Relaxed surfaces of FeRhAl2 (I4/mmm)

Miller indices refer to the conventional cell with roughly a = 4.1 Å, c = 6.3 Å. A slab's termination, or an adsorbate's site, needn't be the most stable one. Unless it was free, the lattice is the bulk crystal's, which may come from another functional.

A (112) slab (24 Al, 12 Fe and 12 Rh atoms), relaxed in r2SCAN:
48
Lattice="5.7163 0 0 0 8.5411 0 0 0 24.9583" pbc="T T F"
Al 1.447 2.037 7.062
Al 4.27 2.037 7.062
Al 1.447 6.307 7.062
Al 4.27 6.307 7.062
Fe 0 4.145 7.198
Fe 0 8.416 7.198
Rh 2.858 4.192 7.258
Rh 2.858 8.463 7.258
Al 1.447 0.237 9.306
Al 4.27 0.237 9.306
Rh 0 2.364 9.288
Fe 2.858 2.357 9.277
Al 1.447 4.507 9.306
Al 4.27 4.507 9.306
Rh 0 6.635 9.288
Fe 2.858 6.627 9.277
Fe 0 0.433 11.42
Rh 2.858 0.437 11.434
Al 1.429 2.568 11.401
Al 4.288 2.568 11.401
Fe 0 4.704 11.42
Rh 2.858 4.708 11.434
Al 1.429 6.839 11.401
Al 4.288 6.839 11.401
Rh 0 2.81 13.525
Fe 2.858 2.814 13.538
Rh 0 7.081 13.525
Fe 2.858 7.085 13.538
Al 1.43 0.679 13.558
Al 4.287 0.679 13.558
Al 1.43 4.95 13.558
Al 4.287 4.95 13.558
Fe 0 0.891 15.681
Rh 2.858 0.883 15.671
Al 1.412 3.011 15.653
Al 4.305 3.011 15.653
Fe 0 5.162 15.681
Rh 2.858 5.154 15.671
Al 1.412 7.281 15.653
Al 4.305 7.281 15.653
Rh 0 3.326 17.7
Rh 0 7.596 17.7
Fe 2.858 3.373 17.761
Fe 2.858 7.643 17.761
Al 1.411 1.211 17.896
Al 4.305 1.211 17.896
Al 1.411 5.481 17.896
Al 4.305 5.481 17.896

A (100) slab (12 Al, 6 Fe and 6 Rh atoms), relaxed in r2SCAN:
24
Lattice="4.042 0 0 0 6.3463 0 0 0 24.445" pbc="T T F"
Al 0 1.547 7.093
Fe 2.021 3.173 7.085
Al 0 4.799 7.093
Rh 2.021 0 7.254
Fe 0 0 9.198
Al 2.021 1.582 9.192
Rh 0 3.173 9.193
Al 2.021 4.764 9.192
Rh 2.021 0 11.235
Al 0 1.581 11.205
Fe 2.021 3.173 11.198
Al 0 4.765 11.205
Fe 0 0 13.247
Al 2.021 1.592 13.24
Rh 0 3.173 13.21
Al 2.021 4.754 13.24
Fe 2.021 3.173 15.247
Rh 2.021 0 15.252
Al 0 1.591 15.253
Al 0 4.755 15.253
Rh 0 3.173 17.19
Fe 0 0 17.361
Al 2.021 1.626 17.352
Al 2.021 4.72 17.352

A (101) slab (16 Al, 8 Fe and 8 Rh atoms), relaxed in r2SCAN:
32
Lattice="4.042 0 0 0 7.5242 0 0 0 27.977" pbc="T T F"
Fe 0 0.061 7.381
Al 2.021 1.521 8.021
Al 0 5.039 8.073
Rh 2.021 6.446 8.812
Rh 0 2.676 8.934
Al 2.021 4.008 9.644
Al 0 0.251 9.793
Fe 2.021 1.589 10.623
Fe 0 5.328 10.58
Al 0 2.925 11.432
Al 2.021 6.675 11.383
Rh 0 0.493 12.31
Rh 2.021 4.268 12.282
Al 2.021 1.846 13.135
Al 0 5.596 13.129
Fe 0 3.185 13.999
Fe 2.021 6.94 13.978
Al 0 0.755 14.842
Al 2.021 4.529 14.848
Rh 2.021 2.108 15.667
Rh 0 5.857 15.695
Al 2.021 7.2 16.546
Al 0 3.45 16.594
Fe 0 1.012 17.354
Fe 2.021 4.797 17.397
Al 2.021 2.35 18.184
Al 0 6.117 18.333
Rh 2.021 7.449 19.043
Rh 0 3.679 19.164
Al 2.021 5.085 19.904
Al 0 1.081 19.956
Fe 2.021 2.541 20.596

A (213) slab (32 Al, 16 Fe and 16 Rh atoms), relaxed in r2SCAN:
64
Lattice="8.5411 0 0 1.9128 8.8335 0 0 0 25.334" pbc="T T F"
Fe 2.341 7.993 7.33
Al 6.746 0.446 7.537
Al 2.677 0.415 7.588
Rh 0.436 1.71 7.973
Rh 4.709 1.86 8.006
Al 2.514 3.16 8.1
Al 6.852 3.175 8.111
Fe 4.68 4.539 8.528
Fe 8.918 4.509 8.571
Al 2.535 5.865 8.815
Al 6.83 5.968 8.752
Rh 4.63 7.269 9.175
Rh 9.003 7.316 9.176
Al 6.8 8.664 9.465
Al 2.592 8.731 9.71
Fe 7.045 1.252 9.945
Fe 2.805 1.276 9.956
Al 0.664 2.621 10.284
Al 4.944 2.626 10.314
Rh 2.8 4.015 10.61
Rh 7.078 4.024 10.616
Al 4.941 5.413 10.916
Al 9.208 5.435 10.955
Fe 7.071 6.806 11.236
Fe 2.798 6.779 11.307
Al 4.932 8.173 11.58
Al 9.205 8.168 11.619
Rh 0.892 0.733 12.044
Rh 5.155 0.712 11.97
Al 3.033 2.119 12.334
Al 7.293 2.11 12.336
Fe 0.888 3.504 12.661
Fe 5.162 3.509 12.673
Al 3.018 4.894 13
Al 7.298 4.903 12.998
Rh 5.158 6.28 13.29
Rh 9.436 6.301 13.364
Al 7.299 7.679 13.716
Al 3.031 7.674 13.754
Fe 3.252 0.234 14.027
Fe 7.521 0.207 14.098
Al 1.109 1.6 14.418
Al 5.383 1.578 14.379
Rh 3.25 2.997 14.724
Rh 7.513 2.988 14.718
Al 1.106 4.387 15.02
Al 5.386 4.392 15.05
Fe 3.245 5.736 15.378
Fe 7.547 5.761 15.389
Al 5.371 7.115 15.624
Al 9.704 7.182 15.869
Rh 7.501 8.53 16.158
Rh 3.333 8.577 16.159
Al 3.515 1.148 16.519
Al 7.761 1.044 16.582
Fe 1.37 2.474 16.806
Fe 5.673 2.504 16.763
Al 7.739 3.838 17.223
Al 3.536 3.853 17.234
Rh 1.341 5.153 17.328
Rh 5.614 5.303 17.361
Al 3.373 6.598 17.746
Al 7.845 6.567 17.797
Fe 5.622 7.853 18.004

A (301) slab (32 Al, 16 Fe and 16 Rh atoms), relaxed in r2SCAN:
64
Lattice="4.042 0 0 0 19.4632 0 0 0 24.8837" pbc="T T F"
Fe 0 0.233 7.341
Al 2.021 1.773 7.533
Al 0 11.253 7.62
Rh 2.021 12.822 7.93
Rh 0 3.24 7.981
Al 0 14.354 8.037
Al 2.021 4.732 8.111
Fe 0 6.271 8.445
Fe 2.021 15.901 8.376
Al 2.021 7.828 8.708
Al 0 17.483 8.761
Rh 2.021 19.018 9.043
Rh 0 9.244 9.185
Al 2.021 10.769 9.408
Al 0 1.207 9.539
Fe 0 12.383 9.815
Fe 2.021 2.754 9.88
Al 2.021 13.943 10.124
Al 0 4.286 10.212
Rh 0 15.506 10.419
Rh 2.021 5.828 10.516
Al 2.021 17.083 10.731
Al 0 7.336 10.851
Fe 2.021 8.882 11.139
Fe 0 18.626 11.095
Al 2.021 0.709 11.411
Al 0 10.422 11.436
Rh 0 2.272 11.848
Rh 2.021 11.965 11.759
Al 0 13.525 12.077
Al 2.021 3.839 12.167
Fe 2.021 15.09 12.38
Fe 0 5.379 12.504
Al 0 16.631 12.717
Al 2.021 6.944 12.807
Rh 2.021 18.197 13.035
Rh 0 8.504 13.125
Al 2.021 10.047 13.447
Al 0 0.296 13.472
Fe 0 11.586 13.745
Fe 2.021 1.843 13.789
Al 2.021 13.132 14.032
Al 0 3.386 14.152
Rh 0 14.641 14.368
Rh 2.021 4.963 14.466
Al 2.021 16.183 14.672
Al 0 6.526 14.76
Fe 0 17.715 15.004
Fe 2.021 8.085 15.069
Al 2.021 19.263 15.345
Al 0 9.7 15.476
Rh 2.021 11.224 15.7
Rh 0 1.452 15.84
Al 2.021 2.986 16.122
Al 0 12.64 16.176
Fe 2.021 14.198 16.439
Fe 0 4.566 16.511
Al 2.021 6.115 16.847
Al 0 15.737 16.773
Rh 2.021 17.229 16.903
Rh 0 7.647 16.954
Al 2.021 9.214 17.264
Al 0 18.696 17.35
Fe 2.021 0.773 17.544
